Relaxed structures from a DFT study of La on Si's site in SiC (P63mc)

They can include metastable forms and reference structures, such as a clean host or a free molecule. Learned potentials proposed many of the starting structures, and made any amorphous part.

A periodic cell (C48LaSi47, charge -1), relaxed in r2SCAN:
96
Lattice="0 0 10.0772 9.2335 5.3309 0 0 10.6619 0" pbc="T T T"
Si 3.078 5.331 0.006
Si 6.155 10.664 0.006
C 1.536 2.659 1.883
C 4.621 2.668 1.88
C 0 5.329 1.88
C 3.078 5.332 1.888
C 6.164 5.332 1.881
C 1.536 8.005 1.881
C 4.614 7.999 1.88
C 7.699 7.99 1.881
C 3.071 10.664 1.883
C 6.156 10.663 1.889
C 7.7 13.335 1.882
C 0.001 0.001 2.322
Si 3.077 1.778 2.514
Si 1.538 4.443 2.511
Si 4.616 4.443 2.511
Si 0 7.109 2.514
Si 3.077 7.108 2.511
Si 6.156 7.108 2.513
Si 4.616 9.774 2.511
Si 7.694 9.774 2.511
Si 6.155 12.44 2.511
Si 0 1.788 2.608
Si 7.685 4.438 2.608
Si 1.548 9.77 2.608
C 3.073 1.776 4.411
C 4.606 4.436 4.399
C 1.538 4.456 4.4
C 0 7.114 4.41
C 3.089 7.103 4.4
C 6.159 7.106 4.41
C 4.627 9.768 4.4
C 7.694 9.787 4.399
C 6.144 12.434 4.399
C 7.654 4.42 4.488
C 9.232 7.155 4.488
C 1.579 9.751 4.489
Si 1.544 2.692 5.046
Si 4.613 2.663 5.034
Si 0 5.338 5.033
Si 3.078 5.332 5.027
Si 6.13 5.323 5.045
Si 1.559 7.98 5.046
Si 4.622 7.995 5.034
Si 7.689 8.024 5.046
Si 3.103 10.655 5.047
Si 6.156 10.663 5.028
Si 7.675 13.31 5.045
Si 0 0.001 5.052
C 1.552 2.701 6.905
C 4.617 2.667 6.923
C -0.001 5.331 6.922
C 3.077 5.331 6.911
C 6.118 5.325 6.903
C 1.563 7.968 6.904
C 4.616 7.997 6.923
C 7.68 8.033 6.903
C 3.114 10.657 6.905
C 6.155 10.663 6.911
C 7.671 13.299 6.904
C 9.232 5.331 7.001
Si 1.613 0.932 7.527
Si 0 3.551 7.545
Si 6.16 3.557 7.545
Si 7.618 6.265 7.524
Si 0.001 8.798 7.525
Si 3.075 8.888 7.545
Si 3.09 3.565 7.561
Si 1.544 6.205 7.561
Si 4.602 6.224 7.561
Si 6.145 8.898 7.562
Si 7.691 11.536 7.562
Si 4.632 11.556 7.562
C 1.884 1.088 9.305
C 7.339 6.428 9.3
C 0.004 8.479 9.302
C 0 3.529 9.443
C 6.183 3.571 9.443
C 3.057 8.899 9.443
C 3.134 3.605 9.454
C 1.56 6.145 9.453
C 4.543 6.241 9.454
C 6.101 8.943 9.454
C 7.677 11.478 9.454
C 4.689 11.575 9.454
Si 6.079 5.369 10.05
Si 7.626 8.047 10.05
Si 1.607 2.709 10.051
Si 4.638 2.679 10.068
Si 0 5.308 10.067
La 9.225 5.329 10.07
Si 1.548 7.915 10.05
Si 4.596 8.009 10.067
Si 3.149 10.699 10.051
Si 7.69 13.245 10.05

A periodic cell (C48LaSi47, charge +1), relaxed in r2SCAN:
96
Lattice="0 0 10.0772 9.2335 5.3309 0 0 10.6619 0" pbc="T T T"
Si 1.572 2.706 0
Si 3.103 5.309 0.004
Si 6.091 5.363 0.005
Si 7.659 8.077 0.006
C 1.541 2.692 1.894
C 4.62 2.685 1.875
C 0.002 5.345 1.873
C 3.082 5.35 1.881
C 6.16 5.347 1.889
C 1.533 8.024 1.864
C 4.62 8.014 1.873
C 7.695 8.024 1.894
C 3.078 10.682 1.883
C 6.152 10.679 1.878
C 7.707 13.352 1.866
C 9.228 5.403 2.2
Si 3.076 1.799 2.518
Si 1.543 4.464 2.515
Si 4.613 4.454 2.517
Si 0.003 7.114 2.506
Si 3.09 7.123 2.506
Si 6.158 7.13 2.519
Si 4.617 9.787 2.514
Si 7.69 9.799 2.516
Si 6.143 12.45 2.506
Si 0.002 1.844 2.588
Si 7.669 4.462 2.588
Si 1.564 9.8 2.573
C 3.076 1.791 4.41
C 4.617 4.449 4.402
C 1.541 4.462 4.402
C 0 7.116 4.394
C 3.091 7.112 4.386
C 6.161 7.118 4.41
C 4.616 9.778 4.4
C 7.692 9.793 4.402
C 6.144 12.442 4.387
C 0.001 1.82 4.48
C 7.681 4.437 4.466
C 1.55 9.774 4.459
Si 1.547 2.696 5.047
Si 4.617 2.675 5.029
Si 0.001 5.338 5.026
Si 3.082 5.338 5.021
Si 6.141 5.341 5.039
Si 1.558 7.981 5.007
Si 4.621 8.005 5.027
Si 7.69 8.027 5.043
Si 3.094 10.676 5.037
Si 6.151 10.668 5.02
Si 7.676 13.308 5.014
Si 9.232 5.346 5.065
C 1.548 2.69 6.918
C 4.621 2.668 6.918
C 0.002 5.33 6.914
C 3.086 5.325 6.903
C 6.137 5.334 6.916
C 1.578 7.96 6.869
C 4.615 7.999 6.916
C 7.687 8.026 6.916
C 3.095 10.665 6.912
C 6.147 10.657 6.902
C 7.663 13.287 6.878
C 9.231 15.965 7.028
Si 0.006 8.753 7.434
Si 1.555 6.194 7.53
Si 4.604 6.226 7.544
Si 7.637 6.266 7.535
Si 3.08 8.89 7.531
Si 7.683 11.518 7.532
Si 4.63 11.557 7.547
Si 6.161 14.217 7.53
Si 1.596 0.928 7.553
Si 0.004 3.556 7.551
Si 3.091 3.561 7.554
Si 6.143 8.896 7.552
C 0.022 8.287 9.236
C 1.747 1.043 9.385
C 0.004 3.547 9.447
C 3.118 3.579 9.447
C 1.572 6.137 9.427
C 4.576 6.239 9.439
C 7.443 6.42 9.382
C 3.056 8.899 9.434
C 6.116 8.925 9.444
C 7.668 11.451 9.43
C 4.655 11.574 9.442
C 6.202 14.233 9.436
La 9.176 15.701 10
Si 4.627 2.679 10.069
Si 0.004 5.304 10.065
Si 1.622 7.866 10.062
Si 4.611 8.013 10.066
Si 3.121 10.7 10.069
Si 6.131 10.652 10.076
Si 7.634 13.18 10.062

A periodic cell (C48LaSi47, charge +1, atomic moments summing to 1.3 μB), relaxed in r2SCAN:
96
Lattice="0 0 10.0772 9.2335 5.3309 0 0 10.6619 0" pbc="T T T"
C 1.549 2.67 1.88
C 4.627 2.672 1.871
C 0.008 5.333 1.869
C 3.086 5.333 1.876
C 6.171 5.339 1.872
C 1.546 8.002 1.873
C 4.623 8.002 1.869
C 7.702 7.999 1.873
C 3.087 10.668 1.879
C 6.162 10.668 1.876
C 7.71 13.336 1.872
C 0.019 0.011 2.35
Si 3.088 1.782 2.514
Si 4.613 4.439 2.509
Si 1.547 4.451 2.51
Si 0.011 7.102 2.51
Si 3.095 7.104 2.507
Si 6.155 7.12 2.51
Si 4.629 9.777 2.509
Si 7.699 9.79 2.507
Si 6.151 12.438 2.509
Si 0.014 1.853 2.591
Si 7.641 4.412 2.606
Si 1.612 9.747 2.591
C 3.081 1.779 4.406
C 1.542 4.449 4.397
C 4.615 4.441 4.393
C 0.005 7.111 4.4
C 3.091 7.104 4.391
C 6.161 7.111 4.4
C 4.624 9.773 4.396
C 7.698 9.786 4.391
C 6.153 12.439 4.393
C 0.003 1.799 4.475
C 7.681 4.434 4.475
C 1.559 9.765 4.475
Si 1.557 2.686 5.044
Si 4.62 2.667 5.027
Si 0.005 5.333 5.026
Si 3.081 5.331 5.02
Si 6.131 5.335 5.032
Si 1.56 7.975 5.028
Si 4.621 8 5.025
Si 7.686 8.025 5.029
Si 3.104 10.667 5.044
Si 6.157 10.664 5.019
Si 7.687 13.303 5.032
Si 0.003 0.002 5.089
C 1.549 2.686 6.912
C 4.622 2.668 6.915
C 0.003 5.331 6.913
C 3.08 5.327 6.901
C 6.124 5.329 6.897
C 1.57 7.97 6.891
C 4.618 7.998 6.912
C 7.687 8.036 6.892
C 3.101 10.66 6.911
C 6.153 10.664 6.901
C 7.678 13.3 6.898
C 9.224 5.325 7.032
Si 0.006 3.555 7.539
Si 3.092 3.562 7.549
Si 6.161 3.556 7.53
Si 1.55 6.2 7.543
Si 4.597 6.226 7.541
Si 7.617 6.276 7.491
Si 0.01 8.789 7.49
Si 3.083 8.889 7.539
Si 6.144 8.902 7.544
Si 7.69 11.528 7.541
Si 4.63 11.557 7.549
Si 1.602 0.924 7.554
C 7.319 6.471 9.299
C 0.031 8.431 9.298
C 1.766 1.019 9.369
C 0.005 3.539 9.438
C 3.121 3.58 9.443
C 6.196 3.576 9.434
C 1.565 6.148 9.437
C 4.546 6.241 9.436
C 3.069 8.895 9.438
C 6.107 8.945 9.438
C 7.679 11.477 9.436
C 4.661 11.576 9.442
La 9.074 5.238 10.043
Si 1.586 2.691 10.054
Si 4.63 2.674 10.062
Si 0.008 5.312 10.06
Si 3.08 5.313 10.073
Si 6.046 5.357 10.057
Si 1.602 7.898 10.057
Si 4.605 8.013 10.06
Si 7.64 8.099 10.056
Si 3.124 10.689 10.053
Si 6.14 10.672 10.072
Si 7.663 13.218 10.057

A periodic cell (C48LaSi47, charge +3), relaxed in r2SCAN:
96
Lattice="0 0 10.0772 9.2335 5.3309 0 0 10.6619 0" pbc="T T T"
Si 4.646 2.684 0.005
Si 1.632 2.801 -0.001
Si 0.005 5.33 0.007
Si 6.07 5.334 0.024
Si 3.084 5.364 0.018
Si 1.568 7.949 0.019
Si 4.607 8.007 0.005
Si 7.654 8.079 0.024
Si 3.225 10.66 0.001
Si 6.187 10.671 0.022
Si 7.672 13.283 0.023
C 1.525 2.646 1.874
C 4.61 2.664 1.881
C 3.066 5.328 1.89
C 6.136 5.328 1.904
C 1.531 7.992 1.9
C 4.606 7.995 1.883
C 7.683 7.998 1.897
C 3.05 10.664 1.876
C 6.143 10.659 1.89
C 9.223 10.66 1.884
C 7.679 13.322 1.905
C 9.172 5.302 2.262
Si 3.079 1.78 2.52
Si 4.595 4.438 2.529
Si 1.526 4.456 2.52
Si 3.075 7.104 2.529
Si 6.136 7.109 2.531
Si 4.613 9.765 2.519
Si 7.687 9.787 2.531
Si 6.14 12.434 2.53
Si 9.221 12.436 2.533
Si 7.621 4.407 2.61
Si 9.206 7.152 2.605
Si 1.552 9.734 2.593
C 3.071 1.778 4.404
C 4.601 4.439 4.411
C 1.531 4.453 4.395
C 3.076 7.109 4.412
C 6.148 7.107 4.418
C 4.618 9.768 4.395
C 7.689 9.781 4.41
C 6.141 12.436 4.412
C 9.224 12.441 4.421
C 7.658 4.428 4.494
C 9.229 7.125 4.476
C 1.543 9.771 4.476
Si 1.548 2.695 5.024
Si 4.607 2.665 5.036
Si 3.066 5.336 5.029
Si 1.533 7.981 5.046
Si 4.607 7.999 5.036
Si 7.671 8.013 5.043
Si 3.1 10.662 5.021
Si 6.148 10.661 5.029
Si 9.226 10.663 5.038
Si 6.118 5.332 5.051
Si 9.216 5.328 5.077
Si 7.671 13.31 5.057
C 1.554 2.713 6.886
C 4.616 2.67 6.922
C 0.001 5.334 6.924
C 3.078 5.343 6.909
C 6.123 5.328 6.92
C 1.554 7.986 6.923
C 4.617 8.004 6.923
C 7.686 8.027 6.917
C 3.124 10.654 6.884
C 6.161 10.667 6.909
C 7.677 13.312 6.93
C 0.016 0.021 7.045
Si 1.645 0.955 7.447
Si 0.002 3.559 7.536
Si 3.093 3.581 7.538
Si 7.611 6.26 7.532
Si 3.076 8.891 7.543
Si 6.141 8.902 7.547
Si 4.64 11.557 7.538
Si 6.146 3.554 7.556
Si 1.537 6.21 7.554
Si 4.592 6.234 7.557
Si 7.692 11.536 7.558
Si 9.222 14.147 7.554
C 2.035 11.821 9.251
C 0.011 3.528 9.44
C 3.142 3.623 9.434
C 1.543 6.189 9.444
C 4.559 6.25 9.448
C 7.359 6.407 9.368
C 0.001 8.589 9.388
C 3.066 8.903 9.445
C 6.123 8.919 9.439
C 4.692 11.574 9.433
C 6.172 3.569 9.451
C 7.694 11.506 9.45
La 0.19 0.204 10.061

A periodic cell (C48LaSi47, charge +3, atomic moments summing to 2.5 μB), relaxed in r2SCAN:
96
Lattice="0 0 10.0772 9.2335 5.3309 0 0 10.6619 0" pbc="T T T"
Si 4.632 2.673 0.001
Si 1.592 2.773 0.016
Si 0 5.314 0
Si 3.078 5.332 0.007
Si 6.041 5.317 0.018
Si 1.607 7.906 0.019
Si 4.602 8.007 0
Si 7.647 8.104 0.018
Si 3.197 10.653 0.017
Si 6.158 10.665 0.009
Si 7.625 13.239 0.019
C 1.538 2.659 1.89
C 4.618 2.666 1.878
C 0 5.328 1.877
C 3.076 5.33 1.879
C 6.158 5.331 1.891
C 1.535 8 1.892
C 4.613 7.997 1.877
C 7.694 7.993 1.89
C 3.071 10.663 1.891
C 6.154 10.662 1.88
C 7.696 13.329 1.893
C 9.231 5.33 2.327
Si 3.087 1.782 2.528
Si 4.601 4.434 2.523
Si 1.537 4.455 2.522
Si 3.088 7.099 2.522
Si 6.143 7.112 2.525
Si 4.627 9.766 2.522
Si 7.692 9.789 2.523
Si 6.141 12.431 2.524
Si 9.231 12.426 2.527
Si 7.628 4.405 2.609
Si 9.23 7.182 2.611
Si 1.599 9.736 2.612
C 3.079 1.777 4.411
C 1.538 4.449 4.4
C 4.61 4.438 4.401
C -0.001 7.107 4.412
C 3.083 7.105 4.401
C 6.153 7.109 4.41
C 4.62 9.77 4.4
C 7.694 9.781 4.401
C 6.149 12.435 4.402
C -0.001 1.794 4.486
C 7.68 4.435 4.486
C 1.552 9.765 4.488
Si 1.558 2.69 5.034
Si 4.619 2.667 5.03
Si 0.001 5.328 5.029
Si 3.078 5.331 5.021
Si 6.125 5.335 5.032
Si 1.55 7.969 5.036
Si 4.614 7.999 5.029
Si 7.676 8.021 5.033
Si 3.107 10.666 5.035
Si 6.154 10.662 5.022
Si 7.683 13.301 5.036
Si 0 0.001 5.081
C 1.552 2.699 6.905
C 4.62 2.667 6.919
C 0 5.328 6.917
C 3.078 5.332 6.903
C 6.121 5.326 6.904
C 1.559 7.971 6.908
C 4.614 7.998 6.918
C 7.684 8.029 6.905
C 3.113 10.656 6.907
C 6.157 10.662 6.904
C 7.672 13.302 6.908
C 0 0.004 7.06
Si 1.623 0.938 7.47
Si 0.002 3.557 7.533
Si 3.098 3.573 7.536
Si 6.152 3.554 7.534
Si 1.546 6.196 7.536
Si 4.593 6.228 7.536
Si 7.612 6.267 7.471
Si 3.081 8.883 7.534
Si 6.139 8.903 7.535
Si 7.691 11.526 7.536
Si 4.642 11.558 7.537
Si 9.232 14.126 7.475
C 7.316 6.437 9.317
C 1.924 11.771 9.317
C 9.232 13.787 9.321
C 0.002 3.526 9.44
C 3.126 3.589 9.436
C 6.176 3.568 9.44
C 1.544 6.168 9.435
C 4.569 6.246 9.435
C 3.056 8.9 9.441
C 6.113 8.921 9.435
C 7.694 11.499 9.435
C 4.67 11.575 9.436
La 0.005 0.02 10.045

A periodic cell (C48LaSi47, atomic moments summing to 0.6 μB), relaxed in r2SCAN:
96
Lattice="0 0 10.0772 9.2335 5.3309 0 0 10.6619 0" pbc="T T T"
Si 3.087 5.321 0.002
Si 6.142 10.661 0.001
C 1.539 2.677 1.887
C 4.622 2.679 1.875
C 0.002 5.338 1.875
C 3.079 5.341 1.882
C 6.162 5.342 1.881
C 1.534 8.018 1.875
C 4.617 8.008 1.874
C 7.699 8.01 1.885
C 3.077 10.672 1.883
C 6.157 10.674 1.882
C 7.707 13.349 1.875
C 0.002 0.034 2.245
Si 3.077 1.789 2.513
Si 1.541 4.451 2.512
Si 4.615 4.451 2.511
Si 0.003 7.11 2.511
Si 3.086 7.115 2.507
Si 6.159 7.122 2.512
Si 4.619 9.783 2.511
Si 7.693 9.786 2.511
Si 6.15 12.447 2.508
Si 0.002 1.809 2.588
Si 7.684 4.461 2.597
Si 1.552 9.794 2.591
C 3.075 1.781 4.409
C 4.611 4.442 4.397
C 1.54 4.458 4.399
C 0.002 7.117 4.402
C 3.091 7.106 4.391
C 6.161 7.112 4.407
C 4.624 9.773 4.398
C 7.695 9.792 4.398
C 6.146 12.438 4.392
C 0 1.822 4.478
C 7.665 4.429 4.474
C 1.569 9.76 4.473
Si 0.001 0.006 5.048
Si 1.545 2.691 5.043
Si 4.614 2.669 5.027
Si 0.002 5.338 5.026
Si 3.08 5.333 5.021
Si 6.135 5.332 5.038
Si 1.562 7.981 5.024
Si 4.623 7.999 5.027
Si 7.692 8.026 5.039
Si 3.1 10.663 5.041
Si 6.155 10.665 5.021
Si 7.676 13.312 5.026
C 1.55 2.694 6.909
C 4.619 2.667 6.917
C 0.001 5.33 6.915
C 3.085 5.326 6.903
C 6.128 5.331 6.906
C 1.574 7.959 6.887
C 4.618 7.997 6.917
C 7.685 8.031 6.903
C 3.104 10.661 6.909
C 6.148 10.659 6.903
C 7.665 13.29 6.889
C 9.23 15.98 7.01
Si 0.005 8.776 7.45
Si 1.604 0.931 7.543
Si 0.003 3.551 7.545
Si 6.158 3.559 7.533
Si 1.552 6.192 7.54
Si 7.625 6.271 7.527
Si 3.082 8.889 7.535
Si 7.685 11.521 7.54
Si 3.09 3.562 7.556
Si 4.604 6.224 7.552
Si 6.147 8.896 7.556
Si 4.63 11.557 7.554
C 0.014 8.323 9.245
C 1.802 1.056 9.348
C 7.392 6.427 9.334
C 0.002 3.539 9.442
C 3.123 3.593 9.449
C 6.192 3.578 9.436
C 1.561 6.142 9.435
C 4.553 6.242 9.445
C 3.058 8.903 9.436
C 6.111 8.939 9.448
C 7.677 11.467 9.436
C 4.671 11.578 9.447
La 9.181 15.826 10.014
Si 1.584 2.7 10.063
Si 4.629 2.681 10.066
Si 0.002 5.301 10.066
Si 6.084 5.377 10.062
Si 1.605 7.882 10.064
Si 4.607 8.014 10.064
Si 7.646 8.058 10.064
Si 3.131 10.706 10.06
Si 7.64 13.206 10.065

A periodic cell (C48LaSi47, charge +2, atomic moments summing to 0.6 μB), relaxed in r2SCAN:
96
Lattice="0 0 10.0772 9.2335 5.3309 0 0 10.6619 0" pbc="T T T"
Si 3.087 5.301 0.001
Si 6.028 5.352 0.009
Si 1.645 7.887 0.006
Si 7.654 8.137 0.005
Si 6.134 10.677 0
Si 7.648 13.192 0.007
C 1.554 2.673 1.883
C 0.013 5.333 1.869
C 3.089 5.332 1.877
C 6.166 5.34 1.881
C 1.554 7.996 1.881
C 4.627 8.002 1.87
C 7.704 8.009 1.881
C 3.094 10.668 1.883
C 6.163 10.668 1.877
C 4.63 13.333 1.873
C 7.712 13.33 1.878
C 0.017 10.67 2.27
Si 1.55 4.448 2.513
Si 4.611 4.435 2.517
Si 0.016 7.097 2.514
Si 3.102 7.102 2.514
Si 6.158 7.125 2.514
Si 4.63 9.776 2.514
Si 7.702 9.795 2.514
Si 3.089 12.444 2.516
Si 6.149 12.435 2.516
Si 0.018 1.848 2.568
Si 7.645 4.413 2.594
Si 1.613 9.752 2.571
C 1.542 4.445 4.399
C 4.617 4.438 4.397
C 0.007 7.108 4.4
C 3.093 7.101 4.394
C 6.161 7.111 4.401
C 4.623 9.771 4.399
C 7.699 9.786 4.395
C 3.084 12.44 4.407
C 6.154 12.437 4.396
C 0.003 1.785 4.465
C 1.55 9.767 4.466
C 7.684 15.095 4.467
Si 1.558 2.679 5.039
Si 0.008 5.329 5.025
Si 3.081 5.326 5.019
Si 6.132 5.336 5.025
Si 1.56 7.973 5.017
Si 4.621 8 5.025
Si 7.687 8.021 5.018
Si 3.102 10.668 5.04
Si 6.155 10.662 5.019
Si 4.621 13.327 5.029
Si 7.689 13.3 5.025
Si -0.001 10.658 5.079
C 1.547 2.677 6.912
C 0.004 5.327 6.912
C 3.08 5.319 6.9
C 6.122 5.328 6.9
C 1.577 7.964 6.889
C 4.618 7.996 6.913
C 7.688 8.04 6.89
C 3.092 10.659 6.913
C 6.148 10.663 6.9
C 4.623 13.327 6.917
C 7.676 13.292 6.899
C 9.215 15.977 7.052
Si 0.011 3.555 7.539
Si 3.091 3.555 7.548
Si 1.554 6.191 7.533
Si 4.59 6.224 7.531
Si 7.604 6.287 7.47
Si 0.015 8.764 7.464
Si 3.087 8.889 7.54
Si 6.141 8.906 7.536
Si 7.687 11.517 7.531
Si 4.626 11.555 7.547
Si 6.159 14.214 7.527
Si 1.602 11.585 7.566
C 7.303 6.514 9.326
C 0.061 8.379 9.322
C 1.713 0.989 9.397
C 0.012 3.543 9.439
C 3.116 3.57 9.441
C 1.571 6.154 9.427
C 4.553 6.246 9.428
C 3.077 8.897 9.44
C 6.114 8.943 9.43
C 7.686 11.471 9.428
C 4.651 11.571 9.441
C 6.209 14.242 9.435
La 8.973 15.835 9.915
Si 1.577 2.676 10.066
Si 0.017 5.309 10.064
Si 4.61 8.02 10.065
Si 3.107 10.688 10.066
Si 4.626 13.329 10.069

A periodic cell (C48LaSi47, charge +2, atomic moments summing to 1.9 μB), relaxed in r2SCAN:
96
Lattice="0 0 10.0772 9.2335 5.3309 0 0 10.6619 0" pbc="T T T"
Si 1.585 2.765 0.005
Si 3.08 5.324 0.001
Si 3.188 10.652 0.005
Si 6.149 10.668 0.001
C 1.537 2.661 1.884
C 4.617 2.666 1.872
C 3.076 5.327 1.878
C 6.155 5.332 1.881
C 1.539 7.993 1.879
C 4.615 7.996 1.87
C 7.691 7.999 1.878
C 3.073 10.662 1.883
C 6.151 10.664 1.878
C 9.232 10.66 1.87
C 7.696 13.327 1.881
C 9.229 5.33 2.307
Si 3.085 1.781 2.517
Si 4.605 4.436 2.514
Si 1.536 4.455 2.515
Si 3.088 7.098 2.513
Si 6.147 7.112 2.515
Si 4.626 9.765 2.515
Si 7.69 9.787 2.512
Si 6.143 12.433 2.515
Si 9.232 12.429 2.515
Si 7.63 4.407 2.592
Si 9.225 7.175 2.589
Si 1.593 9.734 2.589
C 3.078 1.777 4.404
C 1.537 4.449 4.396
C 4.611 4.439 4.396
C 0 7.109 4.404
C 3.085 7.104 4.395
C 6.156 7.107 4.403
C 4.622 9.769 4.396
C 7.695 9.782 4.394
C 6.149 12.436 4.397
C -0.001 1.792 4.473
C 7.682 4.435 4.476
C 1.552 9.765 4.472
Si 1.554 2.688 5.028
Si 4.619 2.667 5.026
Si 0 5.331 5.026
Si 3.079 5.331 5.019
Si 6.129 5.333 5.032
Si 1.552 7.971 5.029
Si 4.617 7.996 5.026
Si 7.679 8.02 5.029
Si 3.105 10.663 5.028
Si 6.156 10.662 5.019
Si 7.683 13.303 5.032
Si 0.001 0 5.082
C 1.551 2.699 6.9
C 4.621 2.668 6.915
C 0.002 5.33 6.914
C 3.08 5.332 6.9
C 6.125 5.326 6.902
C 1.564 7.971 6.898
C 4.618 7.997 6.915
C 7.686 8.029 6.898
C 3.114 10.655 6.9
C 6.157 10.661 6.9
C 7.674 13.302 6.902
C 9.231 5.329 7.055
Si 1.622 0.936 7.468
Si -0.001 3.557 7.534
Si 3.098 3.572 7.535
Si 6.158 3.555 7.536
Si 1.548 6.199 7.542
Si 4.598 6.226 7.543
Si 7.606 6.274 7.506
Si 0.004 8.78 7.498
Si 3.082 8.881 7.533
Si 6.144 8.901 7.544
Si 7.69 11.528 7.541
Si 4.642 11.557 7.535
C 7.35 6.434 9.332
C 0.014 8.463 9.326
C 1.93 11.775 9.309
C 3.123 3.582 9.433
C 6.181 3.569 9.439
C 1.557 6.152 9.436
C 4.554 6.234 9.438
C 3.058 8.891 9.437
C 6.107 8.939 9.437
C 9.228 8.862 9.437
C 7.677 11.489 9.437
C 4.661 11.577 9.432
La 9.215 15.979 9.977
Si 4.634 2.677 10.069
Si 6.061 5.342 10.072
Si 1.589 7.895 10.072
Si 4.606 8.002 10.064
Si 7.63 8.085 10.07
Si 9.231 10.647 10.065
Si 7.652 13.239 10.074

A periodic cell (C48LaSi47, charge -1), relaxed in r2SCAN:
96
Lattice="0 0 10.0772 9.2335 5.3309 0 0 10.6619 0" pbc="T T T"
Si 0 5.318 0.005
Si 3.104 5.34 -0.001
Si 6.169 5.339 0.007
Si 3.066 10.668 0.005
C 7.348 8.198 1.748
C 0.003 10.265 1.749
C 1.869 2.856 1.753
C 6.185 5.347 1.895
C 3.137 5.378 1.884
C 1.554 7.919 1.883
C 4.541 8.021 1.884
C 9.232 10.631 1.892
C 3.052 10.677 1.891
C 6.096 10.715 1.883
C 7.679 13.25 1.883
C 4.687 13.355 1.883
Si 3.145 1.825 2.494
Si 1.613 4.477 2.494
Si 4.641 4.457 2.512
Si 3.076 7.106 2.514
La 9.219 7.102 2.497
Si 6.08 7.156 2.493
Si 1.536 9.686 2.494
Si 4.588 9.787 2.51
Si 7.616 9.815 2.494
Si 6.153 12.439 2.514
Si 9.231 12.407 2.51
Si 7.7 15.015 2.494
C 3.073 1.788 4.409
C 1.545 4.433 4.409
C 4.624 4.447 4.409
C -0.001 7.099 4.407
C 3.077 7.108 4.404
C 6.16 7.118 4.408
C 1.528 9.772 4.408
C 4.609 9.777 4.407
C 7.687 9.764 4.408
C 6.155 12.439 4.404
C 7.706 15.103 4.409
C 9.232 7.108 4.804
Si 4.622 2.669 5.028
Si 0 5.32 5.025
Si 3.083 5.333 5.028
Si 6.166 5.337 5.026
Si 1.539 7.99 5.027
Si 4.612 8 5.027
Si 3.069 10.669 5.025
Si 6.15 10.665 5.027
Si 7.696 13.321 5.027
Si 1.548 2.671 5.122
Si 7.685 8.003 5.125
Si 0.001 10.651 5.124
C 0 5.321 6.92
C 3.09 5.34 6.91
C 6.165 5.336 6.921
C 1.542 7.981 6.909
C 4.603 8.002 6.909
C 3.069 10.667 6.921
C 6.144 10.672 6.909
C 4.631 13.334 6.91
C 7.693 13.312 6.909
C 1.576 2.687 6.996
C 7.656 8.019 6.998
C 0.001 10.617 6.997
Si 1.545 6.208 7.549
Si 4.625 6.23 7.549
Si 3.067 8.887 7.549
Si 7.69 11.539 7.549
Si 4.61 11.562 7.549
Si 6.17 14.217 7.549
Si 1.539 0.89 7.584
Si 0.001 3.553 7.584
Si 3.117 3.576 7.556
Si 7.698 6.221 7.584
Si 0.002 8.839 7.554
Si 6.116 8.909 7.555
C 3.14 3.59 9.408
C 1.548 6.198 9.445
C 4.633 6.236 9.445
C 0.002 8.811 9.406
C 3.057 8.889 9.445
C 6.092 8.923 9.406
C 7.687 11.529 9.445
C 4.603 11.569 9.445
C 6.179 14.221 9.446
C 1.533 0.893 9.476
C -0.001 3.546 9.476
C 7.704 6.224 9.477
Si 1.612 2.708 10.045
Si 7.617 8.041 10.041
Si 0.002 10.573 10.041
Si 4.638 2.684 10.076
Si 1.535 7.967 10.075
Si 4.594 8.013 10.075
Si 6.128 10.673 10.075
Si 7.699 13.299 10.075

A periodic cell (C48LaSi47, charge +1), relaxed in r2SCAN:
96
Lattice="0 0 10.0772 9.2335 5.3309 0 0 10.6619 0" pbc="T T T"
Si 0.006 5.334 0.002
Si 3.083 10.665 0.001
C 0.065 10.15 1.738
C 1.71 2.771 1.823
C 7.316 8.295 1.755
C 4.648 2.693 1.883
C 0.011 5.325 1.89
C 3.118 5.346 1.884
C 6.205 5.359 1.893
C 1.565 7.929 1.876
C 4.547 8.028 1.87
C 3.075 10.675 1.889
C 6.11 10.716 1.878
C 7.683 13.243 1.87
La 8.944 6.925 2.268
Si 3.094 1.814 2.518
Si 1.577 4.444 2.518
Si 4.628 4.45 2.526
Si 0.015 7.083 2.52
Si 3.082 7.079 2.524
Si 6.027 7.145 2.536
Si 1.635 9.665 2.537
Si 4.604 9.8 2.521
Si 7.652 9.906 2.539
Si 6.128 12.449 2.523
Si 7.653 14.965 2.532
C 3.086 1.789 4.415
C 1.553 4.449 4.415
C 4.631 4.452 4.414
C 0.009 7.11 4.409
C 3.088 7.109 4.407
C 6.166 7.124 4.413
C 1.55 9.771 4.417
C 4.621 9.782 4.41
C 7.697 9.79 4.419
C 6.159 12.448 4.407
C 7.712 15.108 4.409
C 0.005 1.789 4.618
Si 4.623 2.674 5.038
Si 0.018 5.333 5.038
Si 3.087 5.335 5.039
Si 6.165 5.339 5.038
Si 1.55 7.99 5.036
Si 4.614 8.01 5.037
Si 3.086 10.678 5.037
Si 6.155 10.676 5.038
Si 7.703 13.319 5.035
Si 0.018 0.011 5.082
Si 1.544 2.672 5.059
Si 7.71 8.013 5.082
C 4.63 2.676 6.919
C 0.009 5.332 6.925
C 3.095 5.339 6.92
C 6.172 5.34 6.929
C 1.551 7.986 6.915
C 4.612 8.002 6.916
C 3.081 10.67 6.925
C 6.151 10.677 6.917
C 7.695 13.32 6.913
C 1.565 2.681 6.955
C 7.678 8.017 6.969
C 0.009 10.639 6.968
Si 0.007 8.848 7.528
Si 3.075 8.892 7.547
Si 6.131 8.909 7.533
Si 7.699 11.543 7.546
Si 6.166 14.218 7.55
Si 1.552 0.901 7.559
Si 0.016 3.56 7.558
Si 3.102 3.569 7.551
Si 1.554 6.211 7.551
Si 4.626 6.228 7.55
Si 7.705 6.227 7.56
Si 4.617 11.567 7.551
C 3.115 3.575 9.424
C 1.554 6.201 9.446
C 4.634 6.232 9.449
C 0.003 8.803 9.408
C 3.064 8.891 9.442
C 6.094 8.925 9.414
C 7.692 11.533 9.441
C 4.609 11.57 9.446
C 6.174 14.223 9.449
C 1.544 0.892 9.467
C 0.008 3.559 9.464
C 7.718 6.231 9.492
Si 7.634 8.075 9.963
Si 0.035 10.562 9.952
Si 1.594 2.7 10.066
Si 4.627 2.682 10.075
Si 3.098 5.332 10.075
Si 6.163 5.335 10.073
Si 1.554 7.963 10.065
Si 4.59 8.007 10.061
Si 6.135 10.689 10.068
Si 7.688 13.294 10.059
